Relaxed structures from a DFT study of As on Si's site at the Si core of the basal 30° Shockley partial in SiC (P63mc)

They can include metastable forms and reference structures, such as a clean host or a free molecule. Learned potentials proposed many of the starting structures, and made any amorphous part.

The defect in the dipole's cell (AsC448Si447, charge +1), relaxed in r2SCAN:
896
Lattice="19.1785 -20.1684 -0.681 18.2296 20.1684 0.7312 0 0 12.3107" pbc="T T T"
Si 11.868 0.266 0.047
Si 20.814 -2.201 0.134
C 15.395 -0.33 0.087
C 17.272 -17.958 0.191
Si 20.837 -17.332 0.195
C 20.888 -15.442 0.249
C 20.896 -5.354 0.243
Si 19.104 -4.729 0.23
C 19.051 -2.834 0.159
C 24.429 -2.803 0.186
Si 15.49 -2.218 0.194
Si 26.203 -2.15 0.198
C 15.553 -15.434 0.285
Si 19.116 -14.808 0.26
C 19.141 -12.913 0.291
C 24.502 -12.926 0.314
Si 15.589 -12.285 0.325
Si 20.927 -12.289 0.292
C 15.593 -10.403 0.325
C 20.932 -10.398 0.303
Si 17.371 -9.771 0.302
Si 22.714 -9.763 0.324
C 17.362 -7.879 0.285
C 22.705 -7.861 0.318
Si 15.583 -7.259 0.299
Si 20.918 -7.245 0.284
C 15.562 -5.375 0.272
Si 13.781 -4.754 0.312
Si 24.471 -4.701 0.279
C 13.742 -2.862 0.276
Si 10.25 -2.317 0.337
C 13.806 -12.902 0.364
C 10.257 -10.388 0.428
C 26.288 -10.403 0.384
Si 12.038 -9.769 0.376
C 12.033 -7.891 0.357
Si 10.253 -7.282 0.418
Si 26.284 -7.215 0.392
C 10.249 -5.412 0.422
C 26.28 -5.301 0.359
Si 28.071 -9.77 0.451
C 28.066 -7.856 0.477
Si 8.479 -4.783 0.496
Si 29.896 -4.705 0.543
C 8.486 -2.905 0.536
C 31.674 -5.351 0.596
C 29.94 -2.803 0.602
Si 8.667 0.249 0.592
C 3.22 -2.845 0.666
Si 4.999 -2.221 0.65
Si 31.757 -2.2 0.689
C 5.074 -0.327 0.749
C 31.883 -0.297 0.836
Si 3.326 0.313 0.777
Si 35.425 0.319 0.837
Si 30.144 0.311 0.907
C 3.426 2.203 0.873
Si 7.051 2.788 0.938
C 8.848 2.115 0.989
C 30.24 2.231 1.028
Si 33.748 2.847 0.961
C 7.09 4.686 0.996
Si 5.304 5.338 0.964
Si 7.112 7.86 1.041
As 28.485 2.985 1.148
Si 10.698 5.297 1.122
Si 32.025 5.38 1.069
C 10.69 7.212 1.124
C 28.492 4.877 1.164
Si 26.682 5.441 1.243
C 26.708 7.304 1.232
Si 12.473 7.852 1.206
Si 28.488 7.915 1.173
C 12.465 9.753 1.216
Si 24.925 10.403 1.228
C 24.929 12.281 1.223
Si 12.473 12.92 1.248
C 24.996 2.25 1.316
C 12.498 4.684 1.259
C 23.182 4.753 1.323
Si 16.076 5.35 1.328
Si 21.399 5.374 1.343
C 16.053 7.246 1.284
C 21.384 7.265 1.31
Si 17.827 7.876 1.304
Si 23.151 7.899 1.285
C 17.819 9.765 1.292
C 23.15 9.777 1.266
Si 14.249 10.388 1.262
Si 19.596 10.399 1.292
C 14.254 12.29 1.282
C 19.604 12.292 1.3
Si 17.828 12.914 1.308
Si 23.158 12.91 1.27
C 17.853 14.804 1.339
C 23.174 14.792 1.301
Si 16.082 15.436 1.338
Si 21.41 15.431 1.337
Si 25.063 0.346 1.438
C 14.341 2.19 1.423
C 19.706 2.215 1.428
Si 12.524 2.786 1.354
Si 17.916 2.837 1.427
Si 23.212 2.865 1.372
C 17.866 4.726 1.359
C 16.133 17.333 1.399
Si 17.924 17.963 1.417
C 23.338 -0.299 1.527
Si 19.804 0.32 1.535
C 18.003 19.859 1.495
C 18.058 -0.322 1.575
Si 14.451 0.299 1.601
C 19.932 -17.959 1.72
Si 18.171 -17.329 1.739
C 16.393 -2.846 1.732
C 21.728 -2.824 1.696
Si 18.148 -2.21 1.686
Si 23.496 -2.187 1.69
C 12.663 -0.351 1.694
C 18.216 -15.44 1.793
Si 16.451 -14.803 1.824
Si 21.794 -14.815 1.797
C 21.819 -12.916 1.828
Si 18.254 -12.289 1.835
C 18.26 -10.401 1.84
Si 20.039 -9.768 1.839
C 14.694 -7.88 1.847
C 20.03 -7.872 1.825
Si 18.248 -7.252 1.817
C 18.225 -5.365 1.781
C 23.58 -5.336 1.82
Si 16.441 -4.738 1.793
Si 21.78 -4.72 1.776
C 27.205 -2.723 1.817
Si 12.828 -2.233 1.808
C 16.471 -12.912 1.855
Si 12.929 -12.267 1.914
Si 23.607 -12.294 1.851
C 12.928 -10.395 1.907
C 23.609 -10.396 1.869
Si 14.705 -9.768 1.867
Si 25.394 -9.762 1.914
C 25.387 -7.849 1.92
Si 12.914 -7.263 1.884
Si 23.596 -7.233 1.861
C 12.894 -5.378 1.867
Si 11.113 -4.756 1.944
Si 27.19 -4.661 1.904
Si 9.364 -9.77 1.976
C 9.362 -7.897 1.962
Si 7.589 -7.273 2.022
Si 28.966 -7.228 2.034
C 7.598 -5.4 2.045
C 11.067 -2.831 1.951
C 28.975 -5.319 2.051
Si 5.838 -4.748 2.105
Si 7.665 -2.258 2.117
Si 29.051 -2.174 2.144
Si 32.583 -4.726 2.16
C 5.876 -2.856 2.163
C 32.633 -2.826 2.227
Si 2.349 -2.209 2.216
C 7.826 -0.366 2.195
Si 34.435 -2.204 2.266
C 2.42 -0.314 2.293
Si 0.669 0.318 2.316
Si 6.026 0.288 2.277
C 34.522 -0.307 2.365
Si 32.768 0.324 2.404
Si 27.626 0.512 2.351
C 6.126 2.175 2.445
Si 4.345 2.82 2.43
C 29.274 -0.298 2.455
C 32.852 2.217 2.495
C 4.395 4.713 2.487
Si 9.781 2.728 2.62
Si 31.119 2.868 2.59
C 9.791 4.646 2.626
C 31.127 4.751 2.615
Si 8.001 5.309 2.559
C 8.008 7.222 2.585
C 27.604 2.341 2.733
Si 29.386 5.44 2.718
C 29.377 7.303 2.704
Si 9.793 7.849 2.653
C 9.787 9.755 2.68
Si 11.57 10.391 2.746
Si 25.822 2.921 2.831
C 25.828 4.789 2.799
Si 13.395 5.329 2.8
Si 24.046 5.4 2.847
C 13.376 7.231 2.76
C 24.044 7.282 2.821
Si 15.154 7.866 2.811
Si 20.492 7.886 2.847
Si 25.814 7.911 2.781
C 15.144 9.759 2.807
C 20.486 9.77 2.83
C 25.815 9.779 2.759
Si 16.926 10.394 2.829
Si 22.261 10.404 2.81
C 11.57 12.3 2.772
C 16.932 12.291 2.842
C 22.268 12.291 2.811
Si 15.153 12.913 2.83
Si 20.495 12.915 2.839
C 11.607 2.136 2.896
C 22.355 2.229 2.931
C 15.191 4.714 2.868
C 20.527 4.736 2.894
Si 18.743 5.361 2.89
C 18.721 7.255 2.85
C 15.179 14.807 2.862
C 20.517 14.801 2.87
Si 18.75 15.435 2.888
C 18.795 17.329 2.945
C 26.047 -0.252 2.992
Si 22.441 0.333 3.048
C 17.038 2.206 2.976
Si 15.238 2.824 2.95
Si 20.572 2.848 2.953
C 15.403 -0.334 3.132
C 20.697 -0.312 3.094
Si 17.148 0.31 3.089
C 19.049 -2.834 3.24
Si 20.812 -2.201 3.214
C 17.272 -17.958 3.269
Si 20.838 -17.333 3.271
C 20.888 -15.442 3.326
Si 19.116 -14.809 3.337
C 15.563 -5.375 3.347
C 20.895 -5.354 3.322
Si 19.103 -4.729 3.309
C 13.742 -2.866 3.333
C 24.446 -2.79 3.262
Si 15.491 -2.222 3.259
Si 26.232 -2.129 3.284
Si 11.791 0.256 3.295
C 15.554 -15.435 3.362
C 13.807 -12.903 3.442
C 19.141 -12.914 3.368
C 24.5 -12.923 3.392
Si 15.589 -12.285 3.401
Si 20.927 -12.29 3.369
C 15.593 -10.403 3.4
C 20.932 -10.398 3.38
Si 17.371 -9.771 3.379
Si 22.714 -9.764 3.402
C 12.033 -7.891 3.434
C 17.362 -7.879 3.361
C 22.705 -7.863 3.396
Si 15.583 -7.259 3.376
Si 20.917 -7.245 3.363
C 26.282 -5.301 3.435
Si 13.783 -4.756 3.384
Si 24.477 -4.694 3.356
C 10.256 -10.387 3.506
C 26.288 -10.403 3.462
Si 12.038 -9.77 3.453
Si 28.071 -9.77 3.528
Si 10.253 -7.284 3.486
Si 26.285 -7.215 3.469
C 10.248 -5.415 3.492
C 28.067 -7.856 3.554
Si 8.476 -4.789 3.585
Si 29.894 -4.705 3.626
C 8.474 -2.916 3.646
Si 10.229 -2.315 3.598
C 31.673 -5.351 3.675
C 3.22 -2.844 3.737
C 29.936 -2.805 3.694
Si 5 -2.221 3.72
Si 31.75 -2.192 3.774
C 5.083 -0.326 3.792
Si 3.33 0.312 3.834
Si 8.594 0.264 3.841
C 31.861 -0.295 3.932
Si 35.427 0.319 3.916
C 3.428 2.202 3.948
Si 30.107 0.345 4.008
Si 7.037 2.803 4.023
Si 33.749 2.846 4.042
Si 5.301 5.343 4.043
C 8.812 2.139 4.086
C 30.207 2.239 4.109
C 7.082 4.696 4.075
Si 7.112 7.86 4.118
C 10.218 -0.506 4.16
C 28.486 4.802 4.244
Si 10.7 5.297 4.197
Si 32.026 5.379 4.152
C 10.691 7.212 4.2
Si 28.486 2.932 4.253
C 12.503 4.689 4.33
Si 26.709 5.42 4.323
C 26.71 7.295 4.31
Si 12.473 7.852 4.283
Si 28.485 7.914 4.254
C 12.465 9.753 4.294
C 23.15 9.777 4.343
Si 14.249 10.389 4.339
Si 24.925 10.403 4.306
C 24.929 12.283 4.3
Si 12.473 12.92 4.326
Si 23.158 12.911 4.345
C 24.997 2.259 4.392
Si 12.537 2.796 4.426
Si 23.217 2.866 4.449
C 17.864 4.725 4.437
C 23.182 4.753 4.4
Si 16.075 5.348 4.406
Si 21.401 5.374 4.42
C 16.052 7.245 4.362
C 21.384 7.265 4.387
Si 17.827 7.876 4.382
Si 23.151 7.899 4.363
C 17.818 9.765 4.37
Si 19.596 10.399 4.37
C 14.254 12.29 4.36
C 19.604 12.292 4.378
Si 17.828 12.914 4.386
C 17.853 14.804 4.417
C 23.174 14.793 4.374
Si 16.083 15.436 4.416
Si 21.41 15.432 4.412
Si 25.106 0.364 4.502
C 14.357 2.191 4.495
C 19.703 2.215 4.507
Si 17.913 2.835 4.506
C 16.134 17.333 4.477
Si 17.925 17.962 4.495
C 23.361 -0.29 4.587
Si 19.794 0.319 4.615
C 18.004 19.858 4.574
C 18.04 -0.32 4.656
Si 14.536 0.298 4.663
C 19.935 -17.961 4.797
Si 18.172 -17.33 4.817
C 16.382 -2.842 4.811
C 21.732 -2.821 4.771
Si 18.141 -2.209 4.765
Si 23.502 -2.178 4.763
C 12.847 -0.366 4.751
C 18.217 -15.44 4.871
Si 16.451 -14.804 4.903
Si 21.791 -14.811 4.876
C 16.471 -12.912 4.933
C 21.817 -12.914 4.906
Si 18.254 -12.289 4.912
Si 23.607 -12.294 4.929
C 18.259 -10.401 4.918
C 23.61 -10.396 4.947
Si 14.708 -9.775 4.945
Si 20.039 -9.768 4.916
C 14.705 -7.893 4.925
C 20.029 -7.872 4.903
Si 18.246 -7.252 4.895
Si 23.597 -7.232 4.937
C 12.928 -5.418 4.945
C 18.221 -5.364 4.859
C 23.582 -5.336 4.894
Si 16.435 -4.737 4.871
Si 21.782 -4.718 4.852
C 27.197 -2.733 4.898
Si 12.873 -2.26 4.881
Si 12.926 -12.27 4.992
C 12.928 -10.396 4.984
Si 25.394 -9.761 4.992
C 9.365 -7.889 5.041
C 25.388 -7.848 4.998
Si 12.931 -7.284 4.961
Si 11.154 -4.836 5.018
Si 27.188 -4.663 4.983
C 11.167 -3.007 5.02
Si 9.365 -9.767 5.054
Si 7.588 -7.275 5.102
Si 28.965 -7.229 5.112
C 7.59 -5.404 5.126
C 28.973 -5.323 5.13
Si 5.828 -4.755 5.184
Si 32.584 -4.727 5.236
C 5.843 -2.869 5.243
Si 7.602 -2.25 5.199
Si 29.022 -2.154 5.223
C 32.637 -2.829 5.303
Si 2.356 -2.209 5.293
Si 34.436 -2.204 5.342
C 7.615 -0.357 5.296
C 2.438 -0.313 5.37
C 34.528 -0.307 5.44
Si 0.677 0.317 5.393
Si 5.929 0.304 5.368
C 29.161 -0.264 5.514
Si 32.778 0.328 5.472
C 6.101 2.189 5.525
Si 4.335 2.832 5.51
C 32.85 2.22 5.573
Si 31.104 2.864 5.645
C 4.388 4.721 5.566
Si 8.003 5.31 5.636
Si 9.8 2.741 5.687
C 9.797 4.653 5.702
C 31.127 4.752 5.691
C 8.008 7.222 5.663
Si 9.793 7.848 5.731
C 27.589 2.369 5.779
Si 29.375 5.424 5.768
C 13.374 7.229 5.839
C 29.377 7.297 5.778
C 9.787 9.755 5.757
C 25.816 9.78 5.836
Si 11.57 10.391 5.823
C 11.57 12.299 5.85
C 10.244 -0.515 5.899
Si 25.834 2.93 5.902
C 15.19 4.713 5.948
C 25.822 4.797 5.878
Si 13.393 5.326 5.881
Si 24.048 5.403 5.924
C 18.722 7.255 5.928
C 24.042 7.284 5.899
Si 15.153 7.865 5.889
Si 20.493 7.885 5.924
Si 25.815 7.908 5.856
C 15.144 9.758 5.884
C 20.487 9.771 5.908
Si 16.925 10.393 5.907
Si 22.261 10.404 5.888
C 16.932 12.29 5.92
C 22.269 12.292 5.889
Si 15.154 12.913 5.908
Si 20.496 12.916 5.917
C 15.18 14.806 5.939
C 20.519 14.802 5.948
C 25.947 -0.286 6.047
C 11.638 2.155 5.956
C 22.36 2.229 6.008
Si 15.235 2.823 6.031
Si 20.575 2.847 6.03
C 20.529 4.735 5.971
Si 18.744 5.361 5.967
Si 18.751 15.436 5.965
C 18.799 17.331 6.023
Si 22.453 0.333 6.115
Si 27.589 0.548 6.142
C 17.035 2.206 6.058
C 15.395 -0.33 6.243
C 20.706 -0.312 6.166
Si 11.868 0.266 6.202
Si 17.144 0.311 6.187
C 17.271 -17.958 6.347
C 19.051 -2.834 6.314
C 24.431 -2.801 6.341
Si 15.49 -2.218 6.349
Si 20.815 -2.201 6.289
Si 20.837 -17.332 6.351
C 15.553 -15.435 6.441
C 20.888 -15.442 6.404
Si 19.116 -14.808 6.415
C 19.141 -12.913 6.446
Si 20.927 -12.289 6.447
C 17.361 -7.879 6.44
Si 20.918 -7.245 6.439
C 15.562 -5.375 6.427
C 20.896 -5.354 6.398
Si 19.104 -4.729 6.385
Si 24.472 -4.699 6.434
C 13.742 -2.862 6.431
Si 26.206 -2.143 6.353
C 13.806 -12.903 6.52
C 24.502 -12.926 6.469
Si 15.587 -12.286 6.48
C 15.592 -10.403 6.481
C 20.932 -10.398 6.458
C 26.288 -10.403 6.54
Si 12.037 -9.771 6.531
Si 17.37 -9.771 6.458
Si 22.714 -9.763 6.479
C 12.033 -7.892 6.512
C 22.705 -7.861 6.473
Si 15.583 -7.259 6.454
Si 26.284 -7.214 6.548
C 26.28 -5.3 6.514
Si 13.782 -4.754 6.467
Si 10.25 -2.317 6.493
C 10.257 -10.39 6.583
Si 28.071 -9.77 6.606
C 28.066 -7.856 6.632
Si 10.253 -7.282 6.573
C 10.249 -5.412 6.577
Si 8.479 -4.783 6.651
Si 29.896 -4.703 6.698
C 8.486 -2.905 6.691
Si 8.667 0.249 6.747
C 31.673 -5.351 6.752
C 3.22 -2.845 6.821
C 29.94 -2.802 6.758
Si 4.998 -2.221 6.806
Si 31.755 -2.195 6.844
C 5.074 -0.327 6.904
Si 3.326 0.313 6.932
C 31.88 -0.298 6.991
Si 35.424 0.32 6.992
C 3.426 2.203 7.029
Si 30.145 0.34 7.065
C 8.848 2.115 7.145
Si 7.051 2.788 7.093
Si 33.745 2.845 7.116
Si 5.304 5.338 7.12
C 30.202 2.241 7.18
C 7.09 4.686 7.151
Si 32.022 5.377 7.224
Si 7.112 7.86 7.196
Si 28.482 2.97 7.297
C 28.49 4.825 7.319
Si 10.698 5.297 7.278
C 10.69 7.212 7.279
Si 28.487 7.909 7.328
C 12.498 4.684 7.414
Si 26.709 5.423 7.396
C 16.053 7.246 7.439
C 26.708 7.298 7.387
Si 12.473 7.852 7.361
Si 23.152 7.899 7.44
C 12.465 9.753 7.371
C 17.819 9.765 7.448
C 23.15 9.776 7.421
Si 14.249 10.389 7.417
Si 19.596 10.399 7.448
Si 24.925 10.402 7.383
C 14.254 12.29 7.437
C 24.929 12.281 7.379
Si 12.473 12.92 7.403
Si 23.158 12.91 7.425
C 24.998 2.251 7.471
Si 12.524 2.786 7.509
Si 23.22 2.865 7.527
C 17.866 4.726 7.514
C 23.182 4.752 7.478
Si 16.076 5.35 7.483
Si 21.402 5.373 7.498
C 21.384 7.264 7.465
Si 17.827 7.876 7.46
C 19.604 12.292 7.455
Si 17.828 12.914 7.464
C 17.853 14.804 7.494
C 23.174 14.792 7.456
Si 16.082 15.437 7.494
Si 21.41 15.431 7.492
Si 25.069 0.35 7.592
C 14.341 2.19 7.578
C 19.706 2.215 7.584
Si 17.916 2.837 7.583
C 16.133 17.333 7.555
Si 17.924 17.963 7.572
C 18.058 -0.322 7.73
C 23.341 -0.299 7.682
Si 19.804 0.32 7.69
C 18.003 19.859 7.65
Si 18.148 -2.21 7.842
Si 23.498 -2.185 7.845
C 12.663 -0.351 7.85
Si 14.451 0.299 7.756
C 19.932 -17.959 7.875
Si 18.17 -17.329 7.894
C 18.216 -15.44 7.949
C 18.225 -5.365 7.936
Si 16.441 -4.738 7.948
Si 21.78 -4.72 7.931
C 16.393 -2.846 7.888
C 21.729 -2.823 7.851
Si 16.451 -14.804 7.978
Si 21.794 -14.815 7.953
C 16.471 -12.913 8.01
C 21.819 -12.916 7.984
Si 18.254 -12.289 7.99
Si 23.607 -12.294 8.006
C 18.26 -10.402 7.995
C 23.61 -10.396 8.024
Si 14.704 -9.769 8.022
Si 20.039 -9.768 7.994
C 14.694 -7.88 8.002
C 20.03 -7.872 7.98
Si 12.914 -7.264 8.039
Si 18.248 -7.252 7.972
Si 23.597 -7.232 8.017
C 12.894 -5.379 8.023
C 23.581 -5.335 7.975
C 27.206 -2.722 7.971
Si 12.828 -2.233 7.963
Si 12.926 -12.271 8.068
C 12.928 -10.397 8.062
Si 9.363 -9.771 8.13
Si 25.394 -9.761 8.069
C 9.362 -7.897 8.117
C 25.387 -7.848 8.076
Si 11.113 -4.756 8.099
Si 27.191 -4.659 8.059
C 11.067 -2.831 8.106
Si 7.589 -7.274 8.177
Si 28.966 -7.227 8.189
C 7.598 -5.4 8.201
C 28.975 -5.319 8.206
Si 5.838 -4.749 8.261
Si 32.583 -4.725 8.314
C 5.876 -2.856 8.319
Si 7.665 -2.258 8.273
Si 29.051 -2.165 8.298
C 32.633 -2.826 8.382
Si 2.349 -2.209 8.371
Si 34.434 -2.203 8.421
C 7.826 -0.366 8.351
C 2.42 -0.314 8.448
Si 6.026 0.288 8.432
C 34.521 -0.307 8.52
Si 0.669 0.318 8.471
Si 27.634 0.543 8.502
C 29.274 -0.295 8.609
Si 32.766 0.327 8.555
C 6.126 2.175 8.6
Si 4.345 2.82 8.585
C 4.395 4.713 8.643
C 32.847 2.218 8.65
Si 31.099 2.862 8.716
Si 8.001 5.309 8.715
C 8.008 7.222 8.74
Si 9.781 2.728 8.775
C 9.791 4.646 8.781
C 31.126 4.75 8.769
Si 29.374 5.423 8.844
Si 9.793 7.849 8.808
C 9.787 9.755 8.835
C 27.617 2.365 8.86
C 13.376 7.231 8.916
C 29.376 7.296 8.859
Si 25.815 7.907 8.932
C 25.815 9.778 8.914
Si 11.57 10.391 8.901
C 11.57 12.3 8.927
Si 25.848 2.919 8.977
C 15.191 4.714 9.023
C 20.528 4.735 9.049
C 25.827 4.79 8.954
Si 13.395 5.329 8.955
Si 18.744 5.361 9.046
Si 24.051 5.399 9
C 18.722 7.255 9.006
C 24.043 7.282 8.977
Si 15.154 7.866 8.966
Si 20.492 7.885 9.001
C 15.144 9.759 8.962
C 20.486 9.77 8.985
Si 16.926 10.394 8.984
Si 22.261 10.404 8.965
C 16.932 12.291 8.998
C 22.268 12.291 8.967
Si 15.153 12.914 8.986
Si 20.495 12.915 8.995
C 15.179 14.807 9.017
C 20.517 14.801 9.025
Si 18.75 15.435 9.043
C 26.054 -0.249 9.146
C 11.607 2.136 9.052
C 17.038 2.206 9.131
C 22.356 2.228 9.085
Si 15.238 2.824 9.105
Si 20.574 2.847 9.108
C 18.795 17.329 9.101
C 20.698 -0.312 9.248
Si 17.148 0.31 9.244
Si 22.442 0.333 9.201
C 15.403 -0.334 9.287
C 17.271 -17.957 9.424
Si 20.838 -17.333 9.426
C 19.049 -2.834 9.395
C 24.447 -2.789 9.417
Si 15.491 -2.222 9.414
Si 20.812 -2.201 9.369
Si 26.234 -2.123 9.435
C 15.554 -15.434 9.517
C 20.888 -15.442 9.482
Si 19.116 -14.809 9.492
C 19.141 -12.914 9.524
C 24.5 -12.923 9.547
Si 20.927 -12.29 9.524
C 20.932 -10.398 9.536
Si 17.371 -9.771 9.534
C 17.362 -7.879 9.516
Si 15.583 -7.259 9.531
Si 20.917 -7.245 9.518
C 15.563 -5.375 9.502
C 20.895 -5.354 9.477
Si 13.783 -4.756 9.54
Si 19.103 -4.729 9.464
Si 24.478 -4.693 9.511
C 13.742 -2.866 9.488
Si 11.792 0.256 9.451
C 13.807 -12.902 9.597
Si 15.589 -12.285 9.556
C 15.593 -10.403 9.555
C 26.288 -10.403 9.617
Si 12.038 -9.77 9.607
Si 22.714 -9.764 9.557
C 12.033 -7.891 9.589
C 22.705 -7.863 9.551
Si 10.253 -7.284 9.641
Si 26.285 -7.215 9.624
C 10.248 -5.415 9.647
C 26.282 -5.301 9.59
C 10.256 -10.387 9.661
Si 28.071 -9.77 9.684
C 28.067 -7.856 9.709
Si 8.476 -4.789 9.74
C 31.673 -5.351 9.83
Si 29.894 -4.705 9.78
C 8.474 -2.916 9.802
C 29.936 -2.805 9.847
Si 10.229 -2.315 9.753
C 3.22 -2.844 9.893
Si 5 -2.22 9.875
Si 31.75 -2.192 9.928
C 5.083 -0.326 9.947
Si 3.33 0.312 9.989
Si 8.594 0.264 9.997
C 31.861 -0.294 10.088
Si 35.426 0.32 10.07
C 3.428 2.202 10.103
Si 30.106 0.345 10.155
C 8.812 2.139 10.241
Si 7.037 2.803 10.178
Si 33.747 2.847 10.19
C 7.082 4.696 10.231
Si 5.301 5.343 10.198
C 10.218 -0.506 10.316
C 30.207 2.239 10.264
Si 32.026 5.38 10.296
Si 7.112 7.86 10.274
Si 28.486 2.934 10.361
C 28.486 4.803 10.401
Si 10.7 5.297 10.352
C 10.691 7.212 10.355
Si 12.473 7.852 10.439
Si 28.485 7.914 10.402
C 12.465 9.753 10.449
C 24.999 2.258 10.543
C 12.503 4.689 10.485
Si 26.709 5.42 10.471
C 16.052 7.245 10.517
C 21.384 7.265 10.543
C 26.71 7.295 10.465
Si 17.827 7.876 10.538
Si 23.151 7.899 10.516
C 17.818 9.765 10.525
C 23.15 9.777 10.499
Si 14.249 10.389 10.495
Si 19.596 10.399 10.526
Si 24.925 10.403 10.459
C 14.254 12.29 10.515
C 19.604 12.292 10.533
C 24.929 12.283 10.455
Si 12.473 12.92 10.481
Si 17.828 12.914 10.541
Si 23.158 12.911 10.501
C 23.174 14.793 10.529
Si 25.105 0.363 10.649
C 14.357 2.191 10.65
Si 12.537 2.796 10.581
Si 23.217 2.865 10.601
C 17.864 4.725 10.592
C 23.182 4.752 10.554
Si 16.075 5.348 10.561
Si 21.401 5.374 10.575
C 17.853 14.804 10.573
Si 16.083 15.436 10.571
Si 21.41 15.432 10.567
C 16.134 17.333 10.632
Si 17.925 17.963 10.65
C 23.36 -0.291 10.742
C 19.704 2.215 10.662
Si 17.913 2.835 10.661
C 18.004 19.858 10.729
C 18.04 -0.32 10.811
Si 14.536 0.298 10.818
Si 19.794 0.319 10.77
C 21.732 -2.821 10.926
Si 18.141 -2.209 10.92
Si 23.502 -2.178 10.917
C 12.847 -0.366 10.906
C 19.935 -17.96 10.953
Si 18.172 -17.33 10.971
C 18.217 -15.44 11.026
Si 21.791 -14.811 11.031
Si 18.246 -7.252 11.05
C 18.221 -5.364 11.014
C 23.582 -5.336 11.049
Si 16.435 -4.737 11.027
Si 21.782 -4.719 11.007
C 16.382 -2.842 10.967
Si 12.873 -2.26 11.037
Si 16.451 -14.803 11.056
C 16.471 -12.912 11.088
C 21.817 -12.914 11.062
Si 12.93 -12.266 11.146
Si 18.254 -12.289 11.068
Si 23.607 -12.294 11.084
C 12.929 -10.394 11.139
C 18.259 -10.401 11.073
C 23.61 -10.396 11.103
Si 14.709 -9.774 11.1
Si 20.039 -9.768 11.072
Si 25.394 -9.761 11.147
C 14.705 -7.892 11.08
C 20.029 -7.872 11.058
Si 12.931 -7.283 11.116
Si 23.597 -7.233 11.092
C 12.928 -5.418 11.1
Si 27.188 -4.664 11.137
C 27.197 -2.733 11.053
Si 9.365 -9.766 11.208
C 9.365 -7.889 11.196
C 25.388 -7.848 11.153
Si 11.154 -4.836 11.173
C 11.167 -3.007 11.176
Si 7.588 -7.275 11.257
Si 28.965 -7.229 11.267
C 7.59 -5.404 11.281
C 28.973 -5.323 11.285
Si 5.828 -4.755 11.339
Si 32.584 -4.727 11.391
C 5.843 -2.869 11.398
Si 2.356 -2.209 11.448
Si 7.602 -2.25 11.354
Si 29.022 -2.161 11.375
C 32.638 -2.829 11.457
Si 34.437 -2.204 11.497
C 7.615 -0.357 11.451
C 2.438 -0.313 11.525
Si 0.677 0.317 11.548
Si 5.929 0.304 11.524
C 34.528 -0.307 11.595
Si 32.779 0.326 11.623
C 29.161 -0.267 11.669
C 6.101 2.189 11.68
C 32.853 2.219 11.728
Si 4.335 2.832 11.665
C 4.388 4.721 11.721
Si 9.8 2.741 11.842
Si 31.118 2.872 11.772
C 31.128 4.753 11.846
Si 8.003 5.31 11.792
C 8.008 7.222 11.818
C 27.573 2.351 11.914
C 9.797 4.653 11.858
Si 29.387 5.443 11.895
C 29.378 7.304 11.933
Si 9.793 7.848 11.886
C 9.787 9.755 11.913
C 25.823 4.796 12.034
Si 13.393 5.326 12.036
C 13.374 7.229 11.995
Si 15.153 7.865 12.044
Si 25.814 7.911 12.006
C 15.144 9.758 12.04
C 25.816 9.781 11.991
Si 11.57 10.391 11.979
Si 22.261 10.404 12.043
C 11.57 12.299 12.005
C 22.269 12.292 12.044
C 10.244 -0.515 12.055
C 11.638 2.155 12.111
Si 25.807 2.931 12.054
C 15.19 4.713 12.104
C 20.528 4.735 12.126
Si 18.744 5.361 12.123
Si 24.043 5.403 12.077
C 18.722 7.255 12.083
C 24.043 7.284 12.054
Si 20.492 7.886 12.079
C 20.487 9.771 12.063
Si 16.925 10.393 12.062
C 16.932 12.29 12.075
Si 15.154 12.913 12.063
Si 20.496 12.916 12.072
C 15.18 14.806 12.095
C 20.519 14.802 12.103
Si 18.751 15.436 12.121
C 25.938 -0.291 12.202
C 17.035 2.206 12.213
C 22.359 2.228 12.162
Si 15.235 2.823 12.186
Si 20.574 2.847 12.185
C 18.799 17.331 12.178
C 20.705 -0.312 12.321
Si 17.144 0.311 12.342
Si 22.452 0.333 12.269
Si 27.582 0.518 12.293
